Relaxed structures: In0.875Ga0.125As/In0.0625Al0.3125Ga0.625As0.125Sb0.875 on InP(001)

Each layer is strained to the substrate's lattice, and an alloy is one quasirandom cell.

Bulk In0.0625Al0.3125Ga0.625As0.125Sb0.875, strained in its (001) plane (5 Al, 2 As, 10 Ga, 1 In and 14 Sb atoms), relaxed in r2SCAN+rVV10:
32
Lattice="8.3226 0 0 0 8.3226 0 0 0 12.578" pbc="T T T"
Al 4.17 0.117 0.697
In 8.318 0.088 0.704
Al 8.315 4.047 0.673
Ga 4.169 4.071 0.704
Sb 2.078 4.127 2.279
Sb 6.243 4.123 2.309
Sb 2.17 0.019 2.383
Sb 6.161 0.023 2.407
Al 2.091 2.103 3.944
Al 2.093 6.208 3.905
Ga 6.222 6.21 3.916
Ga 6.224 2.102 3.96
Sb 4.161 2.09 5.538
Sb 8.316 2.089 5.511
Sb 4.162 6.227 5.54
Sb 8.315 6.231 5.508
Ga 4.167 0.013 7.113
Al 8.316 0.013 7.11
Ga 4.168 4.145 7.109
Ga 8.318 4.149 7.108
Sb 2.09 0.041 8.706
Sb 6.233 0.042 8.713
Sb 2.094 4.132 8.673
Sb 6.231 4.131 8.68
Ga 2.11 6.232 10.191
Ga 6.216 6.232 10.19
Ga 2.105 2.105 10.348
Ga 6.222 2.104 10.351
As 0 2.159 11.695
Sb 8.322 6.161 11.698
As 4.165 2.096 11.791
Sb 4.166 6.242 11.794

A superlattice of the two layers (9 Al, 26 As, 16 Ga, 23 In and 22 Sb atoms), relaxed in r2SCAN:
96
Lattice="8.3226 0 0 0 8.3226 0 0 0 37.4358" pbc="T T T"
In 8.32 8.306 0.733
Ga 4.162 4.168 0.794
In 8.321 4.177 0.75
In 4.159 8.304 0.756
As 2.166 4.157 2.235
As 6.155 4.167 2.225
As 2.071 0.005 2.309
As 6.247 8.316 2.299
In 6.229 2.099 3.829
In 2.092 6.224 3.836
In 6.228 6.223 3.835
In 2.093 2.099 3.87
As 4.184 2.081 5.439
As 8.299 2.089 5.418
As 4.162 6.242 5.407
As 8.319 6.232 5.386
In 4.188 4.18 6.984
In 8.295 4.179 6.979
In 4.185 8.305 6.987
In 8.294 8.303 6.982
As 2.086 0.005 8.515
As 2.079 4.16 8.496
As 6.243 4.259 8.595
As 6.231 8.224 8.614
In 2.101 2.095 10.068
In 6.229 2.091 10.066
In 2.096 6.232 10.061
Ga 6.229 6.228 10.064
As 8.226 6.247 11.494
As 0.004 2.073 11.596
As 4.259 6.163 11.56
As 4.167 2.166 11.661
Ga 4.187 4.188 13.045
In 8.308 4.188 13.098
In 4.184 8.3 13.1
In 8.304 8.294 13.118
As 2.209 4.195 14.504
As 6.122 4.171 14.546
As 2.09 8.302 14.653
As 6.236 8.32 14.696
In 2.134 2.133 16.128
In 6.196 2.132 16.177
In 2.139 6.198 16.182
In 6.193 6.197 16.189
As 0.015 2.199 17.668
As 0.005 6.125 17.681
As 4.153 2.095 17.818
As 4.165 6.234 17.839
In 0.001 0.001 19.114
Al 4.166 0.005 19.149
Al 0 4.16 19.119
Ga 4.166 4.161 19.199
Sb 2.065 4.171 20.743
Sb 6.259 4.164 20.762
Sb 2.161 8.313 20.82
Sb 6.171 8.315 20.833
Al 2.087 2.102 22.344
Ga 6.232 2.097 22.354
Al 2.089 6.22 22.384
Ga 6.228 6.219 22.387
Sb 4.164 2.087 23.934
Sb 8.317 2.087 23.917
Sb 4.165 6.23 23.994
Sb 8.314 6.234 23.968
Ga 4.168 0.027 25.533
Al 8.316 0.026 25.532
Ga 4.17 4.127 25.531
Ga 8.318 4.134 25.53
Sb 2.089 0.045 27.115
Sb 6.234 0.047 27.123
Sb 2.091 4.123 27.09
Sb 6.235 4.121 27.099
Ga 2.104 6.234 28.594
Ga 6.221 6.235 28.593
Ga 2.096 2.097 28.758
Ga 6.227 2.096 28.762
As 8.321 2.139 30.107
Sb 8.321 6.174 30.109
As 4.164 2.09 30.175
Sb 4.166 6.238 30.182
Al 4.167 0.118 31.649
Al 8.314 4.041 31.629
In 8.316 0.089 31.726
Ga 4.166 4.06 31.653
Sb 2.079 4.116 33.216
Sb 6.236 4.112 33.245
Sb 2.203 0.028 33.365
Sb 6.122 0.032 33.387
Al 2.119 6.187 34.836
Ga 6.185 6.189 34.848
Al 2.118 2.123 34.914
Ga 6.188 2.122 34.932
Sb 8.313 6.232 36.347
Sb 8.313 2.088 36.407
Sb 4.153 6.128 36.498
Sb 4.155 2.184 36.552
